Relaxed structures from a DFT study of interstitial O in a stack of amorphous HfO2 between TiN(001) electrodes

They can include metastable forms and reference structures, such as a clean host or a free molecule. Learned potentials proposed many of the starting structures, and made any amorphous part.

A periodic cell (Hf53N65O107Ti65), relaxed in r2SCAN:
290
Lattice="10.79 0 0 0 10.79 0 -0.3902 -0.1193 27.2244" pbc="T T T"
N 0.328 0.306 0.033
Ti 2.392 0.715 0.03
N 4.482 1.152 0.039
Ti 6.534 1.671 0.034
N 8.621 1.974 0.044
Ti 8.159 4.075 0.045
Ti 1.635 4.923 0.018
Ti 5.708 5.713 0.012
N 7.78 6.141 0.03
Ti 9.859 6.569 0.038
N 1.158 6.936 0.008
Ti 3.254 7.333 0.036
Ti 10.706 2.299 0.065
Ti 7.325 8.129 0.051
Ti 0.75 9.045 0.084
Ti 4.874 9.879 0.064
Ti 9.078 10.754 0.078
Ti 10.309 4.507 2.048
Ti 9.45 8.6 2.045
Ti 2.82 9.441 2.043
Ti 6.939 10.296 2.047
Ti 0.317 0.316 2.132
N 2.398 0.73 2.118
Ti 4.462 1.134 2.106
N 6.521 1.56 2.102
Ti 8.605 1.973 2.115
N 10.705 2.388 2.107
Ti 2.009 2.806 2.067
N 4.061 3.226 2.076
Ti 6.124 3.617 2.066
N 8.207 4.058 2.123
N 1.6 4.886 2.072
Ti 3.644 5.314 2.064
N 5.721 5.714 2.083
Ti 7.794 6.137 2.126
N 9.871 6.56 2.108
Ti 1.166 6.95 2.116
N 3.241 7.372 2.101
Ti 5.316 7.792 2.115
N 7.375 8.205 2.11
N 0.743 9.033 2.143
N 4.878 9.859 2.128
N 9.036 10.683 2.115
N 10.449 4.693 4.04
N 8.451 1.755 4.074
Ti -0.02 2.365 4.136
N 4.458 1.142 4.241
Ti 6.51 1.524 4.247
N 1.98 2.807 4.222
Ti 4.048 3.228 4.193
N 6.135 3.636 4.211
Ti 8.162 4.066 4.183
Ti 1.612 4.9 4.189
N 3.653 5.301 4.219
Ti 5.697 5.718 4.227
N 7.804 6.106 4.236
Ti 9.885 6.576 4.246
N 1.178 6.984 4.219
Ti 3.248 7.387 4.214
N 5.311 7.789 4.214
Ti 7.375 8.201 4.229
N 9.456 8.62 4.236
Ti 0.755 9.059 4.237
N 2.814 9.447 4.236
Ti 4.867 9.845 4.236
N 6.942 10.25 4.233
N 0.318 0.338 4.269
Ti 2.405 0.719 4.267
Ti 9.03 10.652 4.259
O 9.488 3.206 5.243
N 4.049 3.216 6.344
N 5.71 5.718 6.318
Ti 1.138 6.959 6.313
N 3.235 7.371 6.315
Ti 5.325 7.808 6.311
N 7.393 8.205 6.347
Ti 0.332 0.315 6.423
N 2.397 0.739 6.38
Ti 4.458 1.163 6.413
N 6.56 1.55 6.358
Ti 8.61 1.953 6.382
Ti 1.984 2.793 6.395
Ti 6.108 3.618 6.357
Ti 10.325 4.472 6.375
N 1.556 4.879 6.372
Ti 3.647 5.271 6.394
Ti 7.797 6.143 6.364
N 9.882 6.523 6.363
Ti 9.479 8.617 6.408
N 0.743 9.036 6.36
Ti 2.811 9.459 6.426
N 4.89 9.868 6.354
Ti 6.965 10.265 6.396
N 9.038 10.7 6.396
N 8.027 4.151 6.523
N 0.063 2.272 6.634
Ti 3.234 7.346 8.291
Ti 6.543 1.533 8.425
Ti 4.047 3.295 8.434
N 6.104 3.62 8.415
Ti 8.173 3.964 8.446
N 10.3 4.474 8.433
Ti 5.702 5.748 8.375
Ti 9.95 6.519 8.441
N 1.172 6.971 8.43
N 5.312 7.797 8.412
Ti 7.395 8.235 8.411
Ti 0.729 8.987 8.419
Ti 4.949 9.799 8.404
Ti 2.363 0.757 8.454
N 8.588 1.954 8.508
N 1.989 2.829 8.504
Ti 1.548 4.901 8.522
N 3.64 5.341 8.548
N 7.804 6.118 8.506
Ti 9.04 10.688 8.488
N 0.338 0.315 8.629
N 4.455 1.166 8.562
Ti -0.065 2.457 8.598
N 9.498 8.602 8.585
N 2.842 9.411 8.554
N 6.965 10.237 8.594
O 5.733 5.763 10.436
O 8.171 4.035 10.489
O 7.638 8.131 10.493
O 0.767 9.195 10.543
O 6.539 1.294 10.595
O 10.371 2.282 10.562
O 4.074 3.345 10.628
O 1.674 5.19 10.593
Hf 7.688 5.976 10.646
O 9.836 6.474 10.608
O 2.45 0.563 10.655
Hf 4.444 1.413 10.72
Hf 3.772 5.341 10.738
Hf 2.85 9.246 10.677
O 4.804 10.043 10.652
O 9.002 10.635 10.714
Hf 0.307 0.556 11.207
O 3.433 7.381 11.158
Hf 9.726 8.48 11.177
Hf 8.305 2.204 11.298
Hf 6.784 9.872 11.266
Hf 0.54 5.574 12.188
O 5.714 8.467 12.546
O 7.64 6.115 12.697
O 8.336 8.997 12.65
O 1.277 1.365 12.799
O 4.175 1.626 12.79
O 7.206 3.025 12.786
O 4.222 5.408 12.825
O 10.494 7.398 12.791
O 2.632 9.265 12.837
O -0.108 9.912 12.803
O 9.576 1.558 12.854
O 6.984 0.263 12.951
O 9.999 4.312 12.977
O 1.877 3.993 13.067
Hf 3.979 7.486 13.282
O 1.873 6.597 13.537
Hf 2.783 0.428 13.742
Hf 3.785 3.59 13.697
Hf 7.19 7.772 13.82
Hf 8.962 10.642 13.82
Hf 7.776 4.48 13.893
Hf 0.381 2.844 13.966
Hf 0.835 8.457 14.138
O 5.474 7.169 14.694
O 4.428 10.287 14.723
Hf 6.094 0.731 14.772
O 2.446 2.185 14.84
O 7.374 9.397 15.02
O 5.006 2.355 15.144
O 6.252 4.7 15.112
O 8.041 1.156 15.191
O 2.942 7.892 15.182
O 1.747 10.147 15.177
O 9.934 9.568 15.321
O 8.958 3.856 15.386
O 0.58 4.624 15.439
O 8.179 6.535 15.365
O -0.089 1.534 15.505
O 3.44 4.517 15.485
Hf 2.047 5.976 15.611
O 0.297 7.161 15.804
Hf 9.75 5.505 16.414
Hf 6.211 6.21 16.403
Hf 3.769 9.413 16.453
Hf 3.538 2.61 16.608
O 6.186 -0.041 16.734
Hf 9.035 2.282 16.662
Hf 0.411 10.621 16.656
Hf 8.014 9.626 16.938
O 3.292 0.662 17.077
O 4.795 7.762 17.127
O 9.341 0.411 17.423
O 7.356 2.41 17.674
O 10.197 3.633 17.707
O 7.686 5.262 17.704
O 2.11 6.368 17.679
O 1.982 9.293 17.712
O 5.022 5.199 17.81
O 7.263 7.871 17.84
O 4.936 2.518 18.043
O 2.37 3.6 17.987
O 10.135 9.095 17.989
O 1.026 1.096 18.123
O 10.062 6.402 18.276
Hf 0.802 7.74 18.521
O 4.488 9.879 18.491
Hf 5.949 0.825 18.673
Hf 6.4 3.851 18.688
O 7.563 10.411 18.849
Hf 3.294 5.229 18.949
Hf 2.677 0.107 19.057
Hf 0.688 2.884 19.124
Hf 5.388 8.098 19.058
Hf 8.319 6.519 19.405
Hf 9.524 10.384 19.593
O 9.743 1.602 19.791
O 3.803 7.049 19.933
O 6.829 2.121 20.077
O 6.386 6.631 20.086
O 0.709 10.048 20.104
O 4.437 1.012 20.196
O 4.699 4.22 20.226
O 7.625 4.545 20.238
O 8.647 8.484 20.186
O 1.959 1.639 20.42
O 2.07 4.365 20.4
O 1.157 7.093 20.387
O 10.346 3.824 20.549
O 5.956 9.345 20.609
O 3.058 9.648 20.76
Hf 8.539 2.808 20.868
O 9.374 6.258 21.186
Hf 3.442 2.848 21.479
Hf 0.451 5.363 21.499
Hf 5.753 5.373 21.676
Hf 1.508 -0.014 21.834
Hf 2.789 7.643 21.764
Hf 7.656 9.069 21.839
Hf 4.718 10.446 21.811
O 9.065 10.625 21.783
O 3.295 0.964 22.557
O 6.657 7.243 22.635
O 4.982 3.505 22.689
O 4.17 6.172 22.656
O 8.419 2.373 22.777
O 1.719 6.24 22.824
O 4.274 8.671 22.774
O 2.223 3.55 22.937
O 1.71 9.117 22.915
O 6.443 10.387 22.947
O 0.541 1.22 23.039
O 7.095 4.784 23.007
O 10.08 4.805 23.099
Hf 8.552 6.204 23.053
O 9.001 8.21 23.089
Hf 9.437 0.992 23.586
Hf 2.96 5.236 24.296
Hf 5.175 7.557 24.295
Hf 1.73 2.388 24.65
Hf 5.935 3.595 24.594
O 8.566 10.521 24.945
O 5.13 5.558 24.977
O 9.257 6.386 25.038
O 3.089 7.26 24.977
Hf 2.329 9.277 24.96
O 6.109 1.614 25.057
O 10.355 2.299 25.051
O 3.616 3.308 25.081
Hf 9.839 4.312 25.087
O 1.196 4.558 25.131
O 6.945 8.28 25.104
Hf 9.213 8.472 25.105
O 4.546 9.543 25.117
Hf 6.398 10.445 25.057
O 2.131 0.506 25.153
O 7.86 3.884 25.231
O 0.344 8.936 25.201
N 5.728 3.56 27.045
N 1.613 2.643 27.05
N 3.247 5.186 27.148
N 2.435 9.298 27.123
Ti 3.679 3.098 27.198
N 9.911 4.339 27.18
N 4.923 7.658 27.184
N 9.039 8.528 27.206
N 6.565 10.209 27.166

A periodic cell (Hf53N65O107Ti65), relaxed in r2SCAN:
290
Lattice="10.79 0 0 0 10.79 0 -0.3902 -0.1193 27.2244" pbc="T T T"
N 0.328 0.299 0.035
Ti 2.409 0.693 0.006
N 4.488 1.143 0.024
N 8.631 1.983 0.043
Ti 8.15 4.06 0.03
Ti 1.63 4.927 0.025
Ti 5.695 5.719 0.009
N 7.774 6.149 0.028
Ti 9.85 6.559 0.044
N 1.153 6.934 0.011
Ti 3.238 7.33 0.034
Ti 7.328 8.139 0.049
Ti 6.553 1.663 0.053
Ti 10.684 2.295 0.062
Ti 0.751 9.03 0.088
Ti 4.876 9.862 0.061
Ti 9.08 10.764 0.098
Ti 2.035 2.769 2.035
N 4.078 3.22 2.047
Ti 10.267 4.498 2.048
Ti 2.838 9.431 2.036
Ti 0.344 0.315 2.135
N 2.419 0.702 2.09
Ti 4.485 1.131 2.095
N 6.551 1.571 2.125
Ti 8.621 1.988 2.128
N 10.706 2.385 2.107
Ti 6.128 3.629 2.057
N 8.187 4.06 2.095
N 1.576 4.873 2.087
Ti 3.634 5.296 2.058
N 5.71 5.711 2.079
Ti 7.785 6.141 2.117
N 9.852 6.563 2.111
Ti 1.137 6.948 2.12
N 3.234 7.357 2.101
Ti 5.322 7.787 2.118
N 7.369 8.213 2.114
Ti 9.432 8.611 2.059
N 0.744 9.027 2.144
N 4.89 9.855 2.13
Ti 6.942 10.301 2.058
N 9.04 10.706 2.138
N 2.202 2.651 3.994
Ti 10.688 2.349 4.144
N 10.071 4.616 4.051
Ti 1.609 4.904 4.128
N 4.497 1.132 4.237
Ti 6.559 1.535 4.247
N 8.645 1.982 4.25
Ti 4.087 3.219 4.187
N 6.131 3.637 4.208
Ti 8.178 4.055 4.21
N 3.622 5.283 4.223
Ti 5.693 5.726 4.216
N 7.77 6.147 4.225
Ti 9.859 6.569 4.241
N 1.158 6.942 4.23
Ti 3.226 7.385 4.23
N 5.31 7.786 4.214
Ti 7.383 8.238 4.24
N 9.453 8.631 4.242
Ti 0.739 9.044 4.236
N 2.823 9.439 4.234
Ti 4.896 9.839 4.24
N 6.964 10.281 4.235
N 0.328 0.332 4.267
Ti 2.426 0.698 4.253
Ti 9.038 10.688 4.285
O 0.768 3.622 5.252
N 4.041 3.216 6.337
Ti 6.124 3.626 6.334
N 8.223 4.046 6.342
N 5.73 5.714 6.311
Ti 7.803 6.117 6.35
Ti 1.144 6.966 6.344
N 3.243 7.386 6.329
Ti 5.338 7.798 6.308
N 7.401 8.202 6.346
Ti 0.314 0.323 6.412
N 2.385 0.768 6.375
Ti 4.459 1.175 6.401
N 6.544 1.552 6.36
Ti 8.599 1.97 6.388
Ti 1.995 2.801 6.438
Ti 10.286 4.468 6.369
Ti 3.678 5.275 6.409
N 9.881 6.523 6.365
Ti 9.473 8.614 6.402
N 0.74 9.04 6.366
Ti 2.811 9.476 6.432
N 4.889 9.87 6.356
Ti 6.96 10.264 6.4
N 9.031 10.679 6.406
N 10.572 2.236 6.631
N 1.687 5.045 6.629
Ti 3.262 7.368 8.306
Ti 6.55 1.533 8.423
Ti 4.08 3.312 8.429
N 6.133 3.628 8.398
Ti 8.183 3.967 8.41
N 10.281 4.474 8.438
Ti 5.742 5.747 8.37
Ti 9.961 6.526 8.445
N 5.329 7.8 8.416
Ti 7.39 8.224 8.405
Ti 0.726 9.003 8.426
Ti 4.945 9.805 8.405
Ti 2.337 0.754 8.455
N 1.97 2.821 8.473
N 7.818 6.107 8.49
N 1.171 7.008 8.463
Ti 9.018 10.69 8.492
N 0.321 0.317 8.624
N 4.45 1.175 8.561
N 8.56 1.946 8.57
Ti -0.12 2.442 8.595
Ti 1.523 4.915 8.577
N 3.668 5.356 8.572
N 9.492 8.6 8.574
N 2.841 9.429 8.557
N 6.959 10.235 8.589
O 5.754 5.76 10.429
O 8.191 4.033 10.465
O 7.643 8.131 10.492
O 0.761 9.207 10.548
O 2.442 0.573 10.649
O 6.527 1.29 10.595
O 10.378 2.286 10.56
O 4.081 3.351 10.622
O 1.705 5.21 10.622
Hf 7.713 5.967 10.635
O 9.847 6.479 10.61
Hf 4.439 1.417 10.719
Hf 2.846 9.252 10.681
O 4.799 10.046 10.654
O 9.001 10.63 10.718
Hf 3.802 5.353 10.754
Hf 0.302 0.56 11.219
O 3.452 7.393 11.166
Hf 9.723 8.485 11.183
Hf 8.308 2.203 11.261
Hf 6.779 9.869 11.27
Hf 0.546 5.582 12.203
O 5.717 8.469 12.55
O 7.646 6.113 12.69
O 8.335 8.999 12.654
O 1.277 1.367 12.805
O 4.167 1.632 12.789
O 9.575 1.555 12.838
O 7.214 3.031 12.759
O 4.229 5.414 12.838
O 10.489 7.4 12.8
O 2.629 9.272 12.84
O -0.11 9.914 12.809
O 6.975 0.258 12.956
O 10.002 4.316 12.98
O 1.879 3.997 13.078
Hf 3.982 7.498 13.289
O 1.873 6.603 13.542
Hf 3.789 3.594 13.706
Hf 2.784 0.433 13.75
Hf 7.196 7.767 13.821
Hf 8.957 10.648 13.819
Hf 7.78 4.473 13.879
Hf 0.379 2.847 13.969
Hf 0.83 8.463 14.146
O 5.477 7.174 14.697
O 4.426 10.282 14.724
Hf 6.091 0.725 14.776
O 2.443 2.188 14.847
O 7.374 9.395 15.022
O 5.003 2.351 15.146
O 6.252 4.698 15.099
O 8.037 1.162 15.186
O 2.941 7.895 15.188
O 1.744 10.149 15.181
O 9.933 9.566 15.319
O 8.957 3.854 15.382
O 0.579 4.626 15.441
O 8.179 6.534 15.365
O -0.095 1.532 15.502
O 3.441 4.519 15.494
Hf 2.046 5.977 15.614
O 0.297 7.163 15.812
Hf 9.747 5.502 16.414
Hf 6.21 6.203 16.398
Hf 3.769 9.411 16.457
Hf 3.536 2.608 16.613
O 6.183 -0.048 16.736
Hf 9.031 2.281 16.66
Hf 0.406 10.619 16.657
Hf 8.012 9.619 16.94
O 3.294 0.66 17.081
O 4.794 7.758 17.127
O 9.335 0.409 17.42
O 7.352 2.406 17.671
O 10.194 3.632 17.706
O 7.685 5.258 17.7
O 2.11 6.367 17.68
O 1.978 9.292 17.714
O 5.021 5.195 17.809
O 7.262 7.866 17.842
O 4.933 2.516 18.045
O 2.366 3.598 17.989
O 10.13 9.093 17.989
O 1.024 1.096 18.121
O 10.059 6.398 18.276
Hf 0.799 7.737 18.517
O 4.486 9.874 18.494
Hf 5.946 0.822 18.674
Hf 6.398 3.848 18.686
Hf 3.293 5.226 18.949
O 7.56 10.407 18.851
Hf 2.674 0.104 19.058
Hf 0.684 2.881 19.123
Hf 5.387 8.094 19.057
Hf 8.317 6.516 19.404
Hf 9.519 10.383 19.595
O 9.739 1.601 19.788
O 3.802 7.045 19.934
O 6.826 2.119 20.075
O 6.385 6.628 20.087
O 0.704 10.05 20.105
O 4.434 1.008 20.195
O 4.697 4.217 20.224
O 7.626 4.543 20.232
O 8.644 8.481 20.187
O 1.955 1.637 20.419
O 2.067 4.364 20.401
O 1.154 7.091 20.385
O 10.343 3.822 20.55
O 5.951 9.34 20.611
O 3.053 9.645 20.76
Hf 8.535 2.806 20.866
O 9.371 6.257 21.187
Hf 3.435 2.847 21.48
Hf 0.448 5.361 21.497
Hf 5.748 5.372 21.672
Hf 1.504 -0.016 21.835
Hf 2.786 7.64 21.761
Hf 7.652 9.068 21.839
Hf 4.713 10.444 21.81
O 9.056 10.625 21.781
O 3.291 0.963 22.554
O 6.653 7.242 22.638
O 4.98 3.501 22.684
O 4.167 6.17 22.653
O 8.41 2.372 22.775
O 1.716 6.239 22.822
O 4.265 8.67 22.779
O 2.218 3.55 22.938
O 1.701 9.111 22.911
O 6.437 10.384 22.949
O 0.531 1.217 23.035
O 7.092 4.782 22.998
O 10.078 4.806 23.1
Hf 8.548 6.202 23.054
O 8.996 8.209 23.091
Hf 9.429 0.993 23.585
Hf 2.957 5.231 24.292
Hf 5.175 7.553 24.293
Hf 5.937 3.592 24.582
Hf 1.726 2.381 24.658
O 8.563 10.519 24.947
O 10.349 2.3 25.048
O 5.13 5.554 24.973
O 9.253 6.388 25.038
O 3.087 7.252 24.977
Hf 2.328 9.264 24.951
O 2.133 0.494 25.133
O 6.121 1.615 25.056
O 3.619 3.303 25.07
Hf 9.841 4.315 25.086
O 1.195 4.562 25.137
O 6.943 8.281 25.106
Hf 9.209 8.474 25.106
O 4.547 9.537 25.118
Hf 6.394 10.446 25.058
O 7.861 3.891 25.219
O 0.342 8.928 25.204
N 1.618 2.622 27.025
N 5.733 3.558 27.041
N 3.248 5.179 27.144
N 2.434 9.291 27.117
Ti 3.703 3.091 27.17
N 9.904 4.336 27.181
N 4.922 7.654 27.186
N 9.04 8.525 27.208
N 6.571 10.207 27.171

A periodic cell (Hf53N65O107Ti65), relaxed in r2SCAN:
290
Lattice="10.79 0 0 0 10.79 0 -0.3902 -0.1193 27.2244" pbc="T T T"
N 0.325 0.302 0.039
Ti 2.393 0.711 0.023
N 4.496 1.161 0.018
Ti 6.547 1.666 0.029
Ti 1.622 4.905 0.039
Ti 5.706 5.724 0.014
N 7.779 6.142 0.042
N 1.147 6.927 0.009
Ti 3.239 7.32 0.009
Ti 4.882 9.851 0.05
N 8.633 1.984 0.053
Ti 10.707 2.301 0.074
Ti 8.173 4.055 0.051
Ti 9.846 6.545 0.069
Ti 7.326 8.143 0.052
Ti 0.742 9.024 0.069
Ti 9.074 10.769 0.101
N 4.063 3.244 2.047
Ti 2.799 9.406 2.021
Ti 6.951 10.31 2.046
Ti 0.313 0.307 2.137
N 2.401 0.725 2.111
Ti 4.491 1.161 2.074
N 6.569 1.584 2.098
Ti 8.642 1.991 2.135
N 10.71 2.385 2.119
Ti 2.005 2.798 2.075
Ti 6.137 3.638 2.067
N 8.211 4.061 2.12
Ti 10.293 4.473 2.074
N 1.575 4.868 2.098
Ti 3.627 5.306 2.054
N 5.714 5.712 2.081
Ti 7.783 6.13 2.129
N 9.859 6.534 2.133
Ti 1.148 6.931 2.118
N 3.229 7.346 2.079
Ti 5.312 7.777 2.11
N 7.366 8.203 2.116
Ti 9.439 8.592 2.063
N 0.717 9.014 2.124
N 4.883 9.86 2.128
N 9.037 10.695 2.142
N 4.611 1.355 4.028
N 2.684 9.257 4.046
Ti 2.371 0.747 4.165
Ti 6.568 1.569 4.241
N 8.629 1.979 4.243
Ti 10.701 2.39 4.233
N 1.994 2.788 4.227
Ti 4.062 3.251 4.186
N 6.147 3.657 4.204
Ti 8.225 4.053 4.22
N 10.29 4.466 4.223
Ti 1.571 4.86 4.195
N 3.643 5.293 4.216
Ti 5.72 5.718 4.208
N 7.795 6.125 4.235
N 1.141 6.932 4.222
Ti 3.221 7.356 4.215
N 5.297 7.808 4.219
N 9.449 8.615 4.243
Ti 0.721 9.028 4.23
Ti 4.914 9.848 4.183
N 6.945 10.28 4.241
N 0.341 0.318 4.27
Ti 9.855 6.537 4.252
Ti 7.388 8.21 4.252
Ti 9.036 10.686 4.263
O 3.651 10.725 5.319
N 4.05 3.212 6.344
Ti 6.13 3.618 6.327
N 8.211 4.04 6.336
Ti 10.294 4.481 6.348
N 5.728 5.703 6.313
Ti 1.141 6.967 6.32
N 3.232 7.383 6.327
Ti 5.341 7.771 6.329
Ti 0.276 0.329 6.407
N 6.529 1.548 6.356
Ti 8.604 1.995 6.368
N 10.673 2.405 6.396
Ti 1.945 2.836 6.372
N 1.564 4.89 6.376
Ti 3.652 5.275 6.402
Ti 7.808 6.096 6.354
N 9.877 6.537 6.357
N 7.414 8.187 6.359
Ti 9.487 8.595 6.4
N 0.76 9.045 6.364
Ti 2.8 9.444 6.445
Ti 7.016 10.27 6.414
N 9.04 10.69 6.402
Ti 4.468 1.206 6.478
N 2.201 0.875 6.612
N 5.083 9.736 6.576
Ti 3.25 7.324 8.319
Ti 6.575 1.541 8.428
Ti 4.051 3.316 8.436
N 6.131 3.623 8.394
Ti 8.195 3.982 8.4
N 10.28 4.475 8.448
Ti 5.724 5.708 8.378
Ti 9.968 6.503 8.432
N 1.171 6.977 8.44
N 5.337 7.758 8.445
Ti 7.432 8.201 8.418
Ti 0.71 9.003 8.425
Ti 2.275 0.869 8.525
N 8.582 1.962 8.538
N 1.941 2.858 8.507
Ti 1.527 4.901 8.523
N 7.822 6.094 8.491
Ti 4.992 9.734 8.479
Ti 9.029 10.698 8.502
N 0.305 0.349 8.637
N 4.443 1.184 8.572
Ti 10.637 2.466 8.55
N 3.642 5.333 8.551
N 9.504 8.599 8.578
N 2.84 9.419 8.56
N 6.976 10.223 8.632
O 5.744 5.742 10.437
O 10.372 2.303 10.544
O 8.186 4.033 10.461
O 7.656 8.121 10.503
O 0.758 9.211 10.544
O 6.541 1.3 10.598
O 4.078 3.346 10.627
O 1.68 5.185 10.597
Hf 7.702 5.963 10.639
O 9.847 6.473 10.611
O 2.446 0.57 10.678
Hf 4.461 1.418 10.728
Hf 3.777 5.342 10.742
Hf 2.832 9.249 10.687
O 4.798 10.047 10.68
O 9.002 10.635 10.716
O 3.431 7.385 11.141
Hf 0.286 0.58 11.219
Hf 9.728 8.476 11.186
Hf 8.313 2.218 11.27
Hf 6.793 9.868 11.271
Hf 0.543 5.574 12.186
O 5.718 8.456 12.542
O 7.648 6.113 12.694
O 8.338 9.001 12.656
O 1.272 1.377 12.807
O 4.174 1.636 12.796
O 9.579 1.553 12.831
O 7.216 3.034 12.768
O 4.223 5.414 12.826
O 10.493 7.397 12.797
O 2.631 9.263 12.84
O -0.107 9.915 12.811
O 6.975 0.257 12.956
O 10.002 4.313 12.979
O 1.881 3.998 13.075
Hf 3.981 7.489 13.283
O 1.874 6.601 13.536
Hf 2.78 0.434 13.739
Hf 3.79 3.595 13.705
Hf 7.193 7.768 13.82
Hf 8.96 10.648 13.821
Hf 7.779 4.478 13.887
Hf 0.383 2.854 13.974
Hf 0.833 8.459 14.142
O 5.473 7.173 14.695
O 4.424 10.287 14.722
Hf 6.091 0.728 14.776
O 2.448 2.187 14.845
O 7.373 9.395 15.021
O 6.25 4.702 15.103
O 8.039 1.165 15.184
O 5.008 2.356 15.15
O 2.941 7.894 15.184
O 1.744 10.151 15.176
O 9.929 9.568 15.323
O 8.959 3.857 15.386
O 0.581 4.624 15.444
O 8.178 6.535 15.367
O -0.094 1.534 15.502
O 3.441 4.521 15.492
Hf 2.046 5.979 15.612
O 0.295 7.161 15.805
Hf 9.748 5.505 16.416
Hf 6.208 6.207 16.402
Hf 3.767 9.412 16.453
Hf 3.538 2.609 16.612
O 6.187 -0.043 16.735
Hf 9.031 2.282 16.661
Hf 0.407 10.621 16.655
Hf 8.015 9.618 16.939
O 3.293 0.661 17.079
O 4.793 7.76 17.127
O 9.336 0.41 17.421
O 7.353 2.408 17.673
O 10.194 3.632 17.709
O 7.684 5.259 17.703
O 2.106 6.369 17.681
O 1.979 9.292 17.711
O 5.02 5.196 17.81
O 7.261 7.867 17.842
O 4.934 2.515 18.047
O 2.367 3.599 17.989
O 10.129 9.093 17.988
O 1.024 1.096 18.122
O 10.059 6.402 18.278
Hf 0.799 7.742 18.524
O 4.487 9.877 18.491
Hf 5.948 0.822 18.674
Hf 6.397 3.849 18.688
Hf 3.291 5.228 18.949
O 7.562 10.406 18.851
Hf 2.675 0.105 19.056
Hf 0.685 2.882 19.125
Hf 5.386 8.095 19.058
Hf 8.316 6.515 19.407
Hf 9.519 10.381 19.595
O 9.742 1.598 19.793
O 3.799 7.047 19.932
O 6.827 2.118 20.077
O 6.383 6.627 20.087
O 0.706 10.041 20.099
O 4.435 1.01 20.198
O 4.697 4.217 20.225
O 7.624 4.542 20.236
O 8.645 8.479 20.188
O 1.956 1.635 20.419
O 2.067 4.364 20.401
O 1.152 7.088 20.39
O 10.344 3.82 20.553
O 5.953 9.341 20.611
O 3.055 9.646 20.758
Hf 8.536 2.804 20.868
O 9.37 6.252 21.192
Hf 3.44 2.845 21.479
Hf 0.448 5.358 21.503
Hf 5.747 5.37 21.677
Hf 1.502 -0.019 21.83
Hf 2.784 7.64 21.763
Hf 7.654 9.065 21.841
Hf 4.715 10.443 21.812
O 9.065 10.619 21.786
O 3.29 0.961 22.557
O 6.653 7.237 22.639
O 4.974 3.506 22.69
O 4.164 6.171 22.654
O 8.413 2.367 22.776
O 1.715 6.237 22.826
O 4.268 8.668 22.774
O 2.215 3.548 22.934
O 1.703 9.111 22.907
O 6.44 10.383 22.947
O 0.537 1.217 23.038
O 7.092 4.777 23.004
O 10.076 4.801 23.108
Hf 8.547 6.196 23.059
O 8.994 8.202 23.094
Hf 9.434 0.991 23.589
Hf 2.958 5.231 24.294
Hf 5.173 7.554 24.292
Hf 1.722 2.384 24.643
Hf 5.945 3.596 24.595
O 8.566 10.516 24.947
O 6.129 1.616 25.048
O 5.128 5.557 24.973
O 9.253 6.387 25.046
O 3.083 7.254 24.975
Hf 2.325 9.275 24.954
O 10.353 2.3 25.051
O 3.612 3.303 25.075
Hf 9.849 4.317 25.098
O 1.196 4.553 25.137
O 6.942 8.278 25.105
Hf 9.206 8.471 25.108
O 4.544 9.541 25.111
Hf 6.398 10.444 25.057
O 2.127 0.504 25.151
O 7.868 3.894 25.23
O 0.337 8.934 25.19
N 5.737 3.561 27.035
N 1.611 2.638 27.054
N 3.246 5.177 27.148
N 2.429 9.29 27.107
Ti 3.682 3.102 27.172
N 9.905 4.331 27.2
N 4.919 7.656 27.176
N 9.037 8.516 27.209
N 6.573 10.207 27.168
